Relaxed surfaces of ZrInZn (P63/mmc)

Miller indices refer to the conventional cell with roughly a = 4.6 Å, c = 6.5 Å. A slab's termination, or an adsorbate's site, needn't be the most stable one. Unless it was free, the lattice is the bulk crystal's, which may come from another functional.

A (11-20) slab (8 In, 8 Zn and 8 Zr atoms), relaxed in RPBE:
24
Lattice="6.5672 0 0 0 8.0302 0 0 0 21.9543" pbc="T T F"
In 1.642 1.426 7.19
In 4.925 6.604 7.19
Zn 4.925 1.527 7.347
Zn 1.642 6.503 7.347
Zr 0 4.015 7.677
Zr 3.284 4.015 7.677
Zr 0 0 9.593
Zr 3.284 0 9.593
Zn 1.642 2.639 9.74
Zn 4.925 5.391 9.74
In 4.925 2.687 9.926
In 1.642 5.343 9.926
In 1.642 1.328 12.028
In 4.925 6.703 12.028
Zn 4.925 1.376 12.215
Zn 1.642 6.654 12.215
Zr 0 4.015 12.361
Zr 3.284 4.015 12.361
Zr 0 0 14.278
Zr 3.284 0 14.278
Zn 1.642 2.488 14.608
Zn 4.925 5.542 14.608
In 4.925 2.589 14.764
In 1.642 5.441 14.764

A (11-20) slab with H added as an adsorbate (1 H, 8 In, 8 Zn and 8 Zr atoms), relaxed in RPBE with the first 12 atoms held:
25
Lattice="6.5672 0 0 0 8.0302 0 0 0 21.9543" pbc="T T F"
In 1.642 1.426 5.94
In 4.925 6.604 5.94
Zn 4.925 1.527 6.097
Zn 1.642 6.503 6.097
Zr 0 4.015 6.427
Zr 3.284 4.015 6.427
Zr 0 0 8.343
Zr 3.284 0 8.343
Zn 1.642 2.639 8.49
Zn 4.925 5.391 8.49
In 4.925 2.687 8.676
In 1.642 5.343 8.676
In 1.646 1.315 10.749
In 4.928 6.701 10.775
Zn 4.921 1.363 10.951
Zn 1.64 6.644 10.967
Zr 3.295 3.999 11.134
Zr 6.558 3.997 11.132
Zr 0.027 0.03 13.028
Zr 3.26 0.031 13.029
Zn 1.621 2.638 13.235
Zn 4.921 5.59 13.332
In 4.929 2.595 13.502
In 1.645 5.496 13.533
H 1.641 0.91 14.051

A (11-20) slab with CO added as an adsorbate (1 C, 8 In, 1 O, 8 Zn and 8 Zr atoms), relaxed in RPBE with the first 12 atoms held:
26
Lattice="6.5672 0 0 0 8.0302 0 0 0 21.9543" pbc="T T F"
In 1.642 1.426 5.94
In 4.925 6.604 5.94
Zn 4.925 1.527 6.097
Zn 1.642 6.503 6.097
Zr 0 4.015 6.427
Zr 3.284 4.015 6.427
Zr 0 0 8.343
Zr 3.284 0 8.343
Zn 1.642 2.639 8.49
Zn 4.925 5.391 8.49
In 4.925 2.687 8.676
In 1.642 5.343 8.676
In 1.612 1.293 10.768
In 4.96 6.708 10.806
Zn 4.968 1.367 10.967
Zr 3.315 4.03 11.026
Zn 1.607 6.658 10.98
Zr 0.004 3.992 11.096
Zr 3.251 0.025 13.159
Zn 1.871 2.605 13.173
Zr 0.025 0.05 13.276
Zn 4.963 5.569 13.36
In 4.892 2.645 13.472
In 1.72 5.402 13.471
C 1.811 0.278 14.695
O 0.769 0.354 15.379

A (11-20) slab with CO added as an adsorbate (1 C, 8 In, 1 O, 8 Zn and 8 Zr atoms), relaxed in RPBE with the first 12 atoms held:
26
Lattice="6.5672 0 0 0 8.0302 0 0 0 21.9543" pbc="T T F"
In 1.642 1.426 5.94
In 4.925 6.604 5.94
Zn 4.925 1.527 6.097
Zn 1.642 6.503 6.097
Zr 0 4.015 6.427
Zr 3.284 4.015 6.427
Zr 0 0 8.343
Zr 3.284 0 8.343
Zn 1.642 2.639 8.49
Zn 4.925 5.391 8.49
In 4.925 2.687 8.676
In 1.642 5.343 8.676
In 1.647 1.329 10.781
In 4.92 6.701 10.781
Zn 4.898 1.364 10.948
Zn 1.669 6.667 10.948
Zr 0 4.015 11.128
Zr 3.284 4.015 11.154
Zr 0 0 13.087
Zr 3.284 0 13.059
Zn 1.635 2.472 13.352
Zn 4.932 5.558 13.352
In 4.927 2.591 13.476
In 1.64 5.44 13.476
C 0 0 15.333
O 0 0 16.495
